Relaxed surfaces of SbAsSe3 (Pnma)

Miller indices refer to the conventional cell with roughly a = 11.9 Å, b = 3.9 Å, c = 11.3 Å. A slab's termination, or an adsorbate's site, needn't be the most stable one. Unless it was free, the lattice is the bulk crystal's, which may come from another functional.

A (001) slab (4 As, 4 Sb and 12 Se atoms), relaxed in r2SCAN+rVV10:
20
Lattice="3.8416 0 0 0 12.2834 0 0 0 29.9983" pbc="T T F"
Se 0.96 11.128 7.14
As 2.881 11.825 8.56
Se 2.881 9.862 10
Se 0.96 0.68 10.986
Sb 0.96 10.54 11.928
Se 2.881 7.232 12.32
Sb 2.881 1.682 12.868
As 0.96 6.638 13.821
Se 2.881 11.62 13.904
Se 0.96 2.495 14.838
Se 0.96 8.637 15.16
Se 2.881 5.479 16.094
As 0.96 0.496 16.177
Sb 2.881 7.823 17.13
Se 2.881 1.09 17.678
Sb 0.96 4.399 18.07
Se 0.96 6.822 19.012
Se 2.881 3.72 19.999
As 2.881 5.683 21.439
Se 0.96 4.986 22.858

A (001) slab with CO added as an adsorbate (8 As, 1 C, 1 O, 8 Sb and 24 Se atoms), relaxed in r2SCAN+rVV10 with the first 20 atoms held:
42
Lattice="7.6831 0 0 0 12.2834 0 0 0 29.9983" pbc="T T F"
Se 0.96 11.128 5.89
Se 4.802 11.128 5.89
As 2.881 11.825 7.31
As 6.723 11.825 7.31
Se 2.881 9.862 8.75
Se 6.723 9.862 8.75
Se 0.96 0.68 9.736
Se 4.802 0.68 9.736
Sb 0.96 10.54 10.678
Sb 4.802 10.54 10.678
Se 2.881 7.232 11.07
Se 6.723 7.232 11.07
Sb 2.881 1.682 11.618
Sb 6.723 1.682 11.618
As 0.96 6.638 12.571
As 4.802 6.638 12.571
Se 2.881 11.62 12.654
Se 6.723 11.62 12.654
Se 0.96 2.495 13.588
Se 4.802 2.495 13.588
Se 0.965 8.642 13.901
Se 4.797 8.642 13.902
Se 6.722 5.494 14.842
As 0.961 0.499 14.931
As 4.802 0.499 14.932
Se 2.881 5.481 14.854
Sb 6.723 7.858 15.836
Sb 2.881 7.821 15.912
Se 2.882 1.096 16.432
Se 6.723 1.095 16.432
Sb 0.962 4.418 16.823
Sb 4.8 4.421 16.818
Se 0.956 6.843 17.764
Se 4.807 6.844 17.764
Se 2.882 3.738 18.75
Se 6.722 3.744 18.754
C 2.854 9.481 19.015
O 2.827 9.549 20.139
As 2.88 5.706 20.185
As 6.723 5.706 20.191
Se 0.963 5.016 21.612
Se 4.799 5.019 21.612

A (001) slab (8 As, 8 Sb and 24 Se atoms), relaxed in HSE06+D4 with the first 20 atoms held:
40
Lattice="7.6831 0 0 0 12.2834 0 0 0 29.9983" pbc="T T F"
Se 0.96 11.128 5.89
Se 4.802 11.128 5.89
As 2.881 11.825 7.31
As 6.723 11.825 7.31
Se 2.881 9.862 8.75
Se 6.723 9.862 8.75
Se 0.96 0.68 9.736
Se 4.802 0.68 9.736
Sb 0.96 10.54 10.678
Sb 4.802 10.54 10.678
Se 2.881 7.232 11.07
Se 6.723 7.232 11.07
Sb 2.881 1.682 11.618
Sb 6.723 1.682 11.618
As 0.96 6.638 12.571
As 4.802 6.638 12.571
Se 2.881 11.62 12.654
Se 6.723 11.62 12.654
Se 0.96 2.495 13.588
Se 4.802 2.495 13.588
Se 0.96 8.643 13.872
Se 4.802 8.643 13.872
Se 2.881 5.488 14.728
Se 6.723 5.488 14.728
As 0.96 0.486 14.879
As 4.802 0.486 14.879
Sb 2.881 7.799 15.794
Sb 6.723 7.799 15.794
Se 2.881 1.086 16.353
Se 6.723 1.086 16.353
Sb 0.96 4.387 16.685
Sb 4.802 4.387 16.685
Se 0.96 6.779 17.655
Se 4.802 6.779 17.655
Se 2.881 3.717 18.575
Se 6.723 3.717 18.575
As 2.881 5.691 19.978
As 6.723 5.691 19.978
Se 0.96 4.99 21.378
Se 4.802 4.99 21.378
